Relaxed structures from a DFT study of cyclo[CH2CH2CH2CHCH] adsorbed on Cu(111)

They can include metastable forms and reference structures, such as a clean host or a free molecule. Learned potentials proposed many of the starting structures, and made any amorphous part.

A slab (C5Cu64H8), relaxed in rev-vdW-DF2 with the first 32 atoms held:
77
Lattice="10.2041 0 0 -5.102 8.837 0 0 0 22.5" pbc="T T F"
Cu 1.276 0.736 6
Cu 3.826 0.736 6
Cu 6.378 0.736 6
Cu 8.929 0.736 6
Cu 0 2.946 6
Cu 2.551 2.946 6
Cu 5.102 2.946 6
Cu 7.653 2.946 6
Cu -1.276 5.155 6
Cu 1.275 5.155 6
Cu 3.826 5.155 6
Cu 6.378 5.155 6
Cu -2.551 7.364 6
Cu 0 7.364 6
Cu 2.551 7.364 6
Cu 5.102 7.364 6
Cu 0 0 8.083
Cu 2.551 0 8.083
Cu 5.102 0 8.083
Cu 7.653 0 8.083
Cu -1.276 2.209 8.083
Cu 1.275 2.209 8.083
Cu 3.826 2.209 8.083
Cu 6.378 2.209 8.083
Cu -2.551 4.418 8.083
Cu 0 4.418 8.083
Cu 2.551 4.418 8.083
Cu 5.102 4.418 8.083
Cu -3.827 6.628 8.083
Cu -1.276 6.628 8.083
Cu 1.276 6.628 8.083
Cu 3.826 6.628 8.083
Cu 2.517 1.495 10.141
Cu 5.067 1.495 10.14
Cu -1.311 3.703 10.14
Cu 1.246 3.702 10.138
Cu 3.792 3.702 10.143
Cu 6.34 3.7 10.14
Cu -2.587 5.91 10.147
Cu -0.034 5.912 10.148
Cu 2.519 5.909 10.141
Cu 5.067 5.91 10.139
Cu -3.86 8.12 10.14
Cu -1.311 8.122 10.145
Cu 1.241 8.12 10.142
Cu -0.054 1.485 10.178
Cu 7.638 1.481 10.183
Cu 3.791 8.144 10.185
Cu 1.251 0.757 12.181
Cu 3.782 0.762 12.211
Cu 6.312 0.758 12.184
Cu -0.032 2.997 12.173
Cu 2.511 2.97 12.207
Cu 5.057 2.971 12.205
Cu 7.605 2.989 12.182
Cu -1.32 5.185 12.212
Cu 1.234 5.179 12.209
Cu 3.787 5.174 12.202
Cu 6.335 5.177 12.211
Cu -2.589 7.386 12.209
Cu -0.051 7.387 12.207
Cu 2.494 7.372 12.183
Cu 5.074 7.372 12.183
Cu 8.883 0.758 12.425
H 2.475 7.327 14.491
H 0.361 1.06 14.606
H 8.319 2.36 14.607
H 6.341 0.515 14.833
C 9.587 0.597 14.762
C 8.405 1.282 14.762
H 4.847 7.262 14.831
C 7.3 0.455 15.375
C 2.79 7.869 15.406
C 4.319 8.064 15.373
H 2.445 7.273 16.262
H 7.109 0.841 16.395
H 4.749 8.089 16.393

A slab (C5Cu64H8), relaxed in rev-vdW-DF2 with the first 32 atoms held:
77
Lattice="10.2041 0 0 -5.102 8.837 0 0 0 22.5" pbc="T T F"
Cu 1.276 0.736 6
Cu 3.826 0.736 6
Cu 6.378 0.736 6
Cu 8.929 0.736 6
Cu 0 2.946 6
Cu 2.551 2.946 6
Cu 5.102 2.946 6
Cu 7.653 2.946 6
Cu -1.276 5.155 6
Cu 1.275 5.155 6
Cu 3.826 5.155 6
Cu 6.378 5.155 6
Cu -2.551 7.364 6
Cu 0 7.364 6
Cu 2.551 7.364 6
Cu 5.102 7.364 6
Cu 0 0 8.083
Cu 2.551 0 8.083
Cu 5.102 0 8.083
Cu 7.653 0 8.083
Cu -1.276 2.209 8.083
Cu 1.275 2.209 8.083
Cu 3.826 2.209 8.083
Cu 6.378 2.209 8.083
Cu -2.551 4.418 8.083
Cu 0 4.418 8.083
Cu 2.551 4.418 8.083
Cu 5.102 4.418 8.083
Cu -3.827 6.628 8.083
Cu -1.276 6.628 8.083
Cu 1.276 6.628 8.083
Cu 3.826 6.628 8.083
Cu -0.034 1.494 10.146
Cu 2.516 1.492 10.142
Cu 7.619 1.491 10.139
Cu -1.308 3.706 10.136
Cu 1.241 3.705 10.139
Cu -2.583 5.91 10.142
Cu -0.035 5.912 10.143
Cu 2.515 5.91 10.139
Cu 5.068 5.911 10.142
Cu -3.861 8.119 10.148
Cu -1.309 8.118 10.141
Cu 1.239 8.119 10.14
Cu 3.792 8.119 10.148
Cu 5.066 1.516 10.181
Cu 3.812 3.691 10.186
Cu 6.324 3.691 10.178
Cu 3.771 0.744 12.181
Cu 6.346 0.747 12.181
Cu 1.226 0.756 12.206
Cu 8.89 0.758 12.21
Cu -0.043 2.971 12.207
Cu 2.485 2.967 12.184
Cu 7.64 2.966 12.174
Cu -1.316 5.18 12.207
Cu 1.23 5.184 12.2
Cu 3.777 5.201 12.184
Cu 6.34 5.195 12.181
Cu -2.595 7.386 12.212
Cu -0.042 7.386 12.207
Cu 2.506 7.389 12.211
Cu 5.058 7.394 12.211
Cu 5.058 2.968 12.426
H 2.437 2.996 14.481
H 6.137 1.644 14.609
H 6.174 4.24 14.613
H 3.537 0.894 14.825
C 5.255 2.272 14.764
C 5.275 3.637 14.767
H 3.598 5.065 14.838
C 3.977 1.747 15.371
C 3.06 2.985 15.401
C 4.012 4.196 15.377
H 2.365 2.993 16.252
H 4.205 1.383 16.391
H 4.251 4.547 16.399

A slab (C5Cu64H8), relaxed in rev-vdW-DF2 with the first 32 atoms held:
77
Lattice="10.2041 0 0 -5.102 8.837 0 0 0 22.5" pbc="T T F"
Cu 1.276 0.736 6
Cu 3.826 0.736 6
Cu 6.378 0.736 6
Cu 8.929 0.736 6
Cu 0 2.946 6
Cu 2.551 2.946 6
Cu 5.102 2.946 6
Cu 7.653 2.946 6
Cu -1.276 5.155 6
Cu 1.275 5.155 6
Cu 3.826 5.155 6
Cu 6.378 5.155 6
Cu -2.551 7.364 6
Cu 0 7.364 6
Cu 2.551 7.364 6
Cu 5.102 7.364 6
Cu 0 0 8.083
Cu 2.551 0 8.083
Cu 5.102 0 8.083
Cu 7.653 0 8.083
Cu -1.276 2.209 8.083
Cu 1.275 2.209 8.083
Cu 3.826 2.209 8.083
Cu 6.378 2.209 8.083
Cu -2.551 4.418 8.083
Cu 0 4.418 8.083
Cu 2.551 4.418 8.083
Cu 5.102 4.418 8.083
Cu -3.827 6.628 8.083
Cu -1.276 6.628 8.083
Cu 1.276 6.628 8.083
Cu 3.826 6.628 8.083
Cu 2.517 1.494 10.141
Cu 5.068 1.494 10.141
Cu -1.309 3.701 10.141
Cu 1.244 3.7 10.141
Cu 3.791 3.7 10.143
Cu 6.339 3.7 10.137
Cu -2.586 5.909 10.146
Cu -0.035 5.91 10.149
Cu 2.517 5.908 10.14
Cu 5.065 5.909 10.139
Cu -3.861 8.119 10.141
Cu -1.31 8.121 10.146
Cu 1.24 8.12 10.141
Cu -0.054 1.482 10.181
Cu 7.638 1.483 10.18
Cu 3.79 8.143 10.184
Cu 1.254 0.755 12.184
Cu 3.786 0.76 12.211
Cu 6.319 0.755 12.183
Cu -0.038 2.986 12.181
Cu 2.511 2.968 12.207
Cu 5.058 2.97 12.205
Cu 7.6 2.997 12.177
Cu -1.318 5.183 12.213
Cu 1.233 5.176 12.212
Cu 3.781 5.172 12.2
Cu 6.333 5.177 12.207
Cu -2.587 7.384 12.204
Cu -0.049 7.386 12.211
Cu 2.492 7.372 12.18
Cu 5.072 7.368 12.182
Cu 8.891 0.757 12.422
H 4.937 7.222 14.478
H 7.268 1.188 14.61
H -0.589 2.298 14.626
C 8.205 0.646 14.766
C 9.438 1.231 14.778
H 2.566 7.347 14.805
H 1.23 0.3 14.853
C 0.265 0.312 15.387
C 4.662 7.778 15.399
C 3.155 8.097 15.361
H 4.953 7.145 16.248
H 0.479 0.669 16.413
H 2.721 8.142 16.379

A slab (C5Cu64H8), relaxed in rev-vdW-DF2 with the first 32 atoms held:
77
Lattice="10.2041 0 0 -5.102 8.837 0 0 0 22.5" pbc="T T F"
Cu 1.276 0.736 6
Cu 3.826 0.736 6
Cu 6.378 0.736 6
Cu 8.929 0.736 6
Cu 0 2.946 6
Cu 2.551 2.946 6
Cu 5.102 2.946 6
Cu 7.653 2.946 6
Cu -1.276 5.155 6
Cu 1.275 5.155 6
Cu 3.826 5.155 6
Cu 6.378 5.155 6
Cu -2.551 7.364 6
Cu 0 7.364 6
Cu 2.551 7.364 6
Cu 5.102 7.364 6
Cu 0 0 8.083
Cu 2.551 0 8.083
Cu 5.102 0 8.083
Cu 7.653 0 8.083
Cu -1.276 2.209 8.083
Cu 1.275 2.209 8.083
Cu 3.826 2.209 8.083
Cu 6.378 2.209 8.083
Cu -2.551 4.418 8.083
Cu 0 4.418 8.083
Cu 2.551 4.418 8.083
Cu 5.102 4.418 8.083
Cu -3.827 6.628 8.083
Cu -1.276 6.628 8.083
Cu 1.276 6.628 8.083
Cu 3.826 6.628 8.083
Cu -0.035 1.492 10.142
Cu 5.068 1.491 10.139
Cu 7.619 1.493 10.146
Cu -1.309 3.704 10.139
Cu 6.345 3.705 10.136
Cu -2.586 5.912 10.143
Cu -0.036 5.91 10.139
Cu 2.517 5.911 10.142
Cu 5.07 5.909 10.142
Cu -3.86 8.117 10.141
Cu -1.312 8.118 10.14
Cu 1.241 8.119 10.148
Cu 3.793 8.119 10.148
Cu 2.515 1.515 10.181
Cu 1.262 3.691 10.186
Cu 3.774 3.691 10.178
Cu 1.219 0.744 12.182
Cu 3.796 0.745 12.18
Cu 6.34 0.757 12.21
Cu 8.88 0.756 12.206
Cu -0.065 2.968 12.184
Cu 5.09 2.965 12.174
Cu 7.611 2.971 12.207
Cu -1.321 5.184 12.2
Cu 1.228 5.2 12.184
Cu 3.789 5.193 12.182
Cu 6.337 5.18 12.206
Cu -2.593 7.385 12.206
Cu -0.044 7.388 12.211
Cu 2.508 7.393 12.211
Cu 5.059 7.386 12.212
Cu 2.508 2.965 12.426
H -0.106 3.077 14.487
H 3.536 1.574 14.609
H 3.681 4.166 14.611
H 0.909 0.932 14.832
C 2.682 2.238 14.766
C 2.758 3.602 14.766
H 1.141 5.097 14.835
C 1.384 1.767 15.375
C 0.518 3.042 15.405
C 1.52 4.213 15.376
H -0.173 3.08 16.258
H 1.599 1.396 16.395
H 1.774 4.556 16.398
